Relaxed surfaces of ScHg2Ag3 (C2/m)

Miller indices refer to the conventional cell with roughly a = 5.1 Å, b = 8.9 Å, c = 20.4 Å, beta = 92.6°. A slab's termination, or an adsorbate's site, needn't be the most stable one. Unless it was free, the lattice is the bulk crystal's, which may come from another functional.

A (001) slab (12 Ag, 8 Hg and 4 Sc atoms), relaxed in r2SCAN:
24
Lattice="5.1234 0 0 -2.5617 4.4382 0 0 0 32.4113" pbc="T T F"
Hg 2.09 1.48 7.381
Hg -0.472 2.958 7.381
Sc 4.651 0 7.532
Ag 1.199 0 9.979
Ag 3.809 1.45 9.983
Ag 1.247 2.988 9.983
Sc 4.658 0 12.503
Hg 2.094 1.477 12.528
Hg -0.468 2.961 12.528
Ag 1.227 0 15.047
Ag 3.816 1.464 15.03
Ag 1.254 2.974 15.03
Ag 4.707 0 17.364
Ag 2.119 1.464 17.381
Ag -0.443 2.974 17.381
Sc 1.276 0 19.908
Hg 3.841 1.477 19.883
Hg 1.279 2.961 19.883
Ag 4.736 0 22.432
Ag 2.126 1.45 22.428
Ag -0.436 2.988 22.428
Sc 1.284 0 24.879
Hg 3.845 1.48 25.03
Hg 1.283 2.958 25.03
